Relaxed crystal structures

NaBa4Sb3O12 (Im-3m), relaxed in HSE06:
{"group": "Im-3m", "cell": {"a": 8.288}, "sites": [["Na", "2a", 0, 0, 0], ["Ba", "8c", 0.25, 0.25, 0.25], ["Sb", "6b", 0, 0.5, 0.5], ["O", "12d", 0.25, 0, 0.5], ["O", "12e", 0.2733, 0, 0]]}

Ba3HgTa2O9 (P-3m1), relaxed in HSE06:
{"group": "P-3m1", "cell": {"a": 5.904, "c": 7.358}, "sites": [["Ba", "1a", 0, 0, 0], ["Ba", "2d", "1/3", "2/3", 0.6656], ["Hg", "1b", 0, 0, 0.5], ["Ta", "2d", "1/3", "2/3", 0.1649], ["O", "3e", 0.5, 0, 0], ["O", "6i", 0.1779, 0.8221, 0.3078]]}

Ba3HgHf4O12 (I4/mmm), relaxed in HSE06:
{"group": "I4/mmm", "cell": {"a": 8.226, "c": 8.359}, "sites": [["Hg", "2a", 0, 0, 0], ["Ba", "2b", 0, 0, 0.5], ["Ba", "4c", 0, 0.5, 0], ["Hf", "8f", 0.25, 0.25, 0.25], ["O", "8h", 0.2097, 0.2097, 0], ["O", "16n", 0, 0.2542, 0.2862]]}

Ba3CdHf4O12 (I4/mmm), relaxed in HSE06:
{"group": "I4/mmm", "cell": {"a": 8.225, "c": 8.322}, "sites": [["Cd", "2a", 0, 0, 0], ["Ba", "2b", 0, 0, 0.5], ["Ba", "4c", 0, 0.5, 0], ["Hf", "8f", 0.25, 0.25, 0.25], ["O", "8h", 0.2077, 0.2077, 0], ["O", "16n", 0, 0.2534, 0.2859]]}

Ba3CdHf4O12 (Amm2), relaxed in HSE06:
{"group": "Amm2", "cell": {"a": 8.283, "b": 8.235, "c": 8.241}, "sites": [["Ba", "2a", 0, 0, 0], ["Ba", "2a", 0, 0, 0.4925], ["Ba", "2b", 0.5, 0, 0.5062], ["Cd", "2b", 0.5, 0, 0.0152], ["Hf", "8f", 0.2537, 0.2489, 0.2524], ["O", "4c", 0.2182, 0, 0.2372], ["O", "4c", 0.3044, 0, 0.7962], ["O", "4d", 0, 0.2179, 0.7511], ["O", "4e", 0.5, 0.1991, 0.2241], ["O", "8f", 0.2481, 0.2217, 0.5029]]}

Ba2PbHfO6 (Fm-3m), relaxed in HSE06:
{"group": "Fm-3m", "cell": {"a": 8.435}, "sites": [["Ba", "8c", 0.25, 0.25, 0.25], ["Pb", "4a", 0, 0, 0], ["Hf", "4b", 0.5, 0.5, 0.5], ["O", "24e", 0.2544, 0, 0]]}

Ba2PbHfO6 (R32), relaxed in HSE06:
{"group": "R32", "cell": {"a": 5.967, "c": 29.172}, "sites": [["Ba", "3a", 0, 0, 0], ["Ba", "3b", 0, 0, 0.5], ["Ba", "6c", 0, 0, 0.249], ["Pb", "6c", 0, 0, 0.1234], ["Hf", "6c", 0, 0, 0.3736], ["O", "9d", 0.5243, 0, 0], ["O", "9e", 0.5387, 0, 0.5], ["O", "18f", 0.4664, -0.0062, 0.2518]]}

Ba2PbHfO6 (P4/mbm), relaxed in HSE06:
{"group": "P4/mbm", "cell": {"a": 5.944, "c": 8.478}, "sites": [["Pb", "2a", 0, 0, 0], ["Hf", "2b", 0, 0, 0.5], ["Ba", "4f", 0, 0.5, 0.2555], ["O", "4e", 0, 0, 0.2557], ["O", "4g", 0.2981, 0.7981, 0], ["O", "4h", 0.2395, 0.7395, 0.5]]}
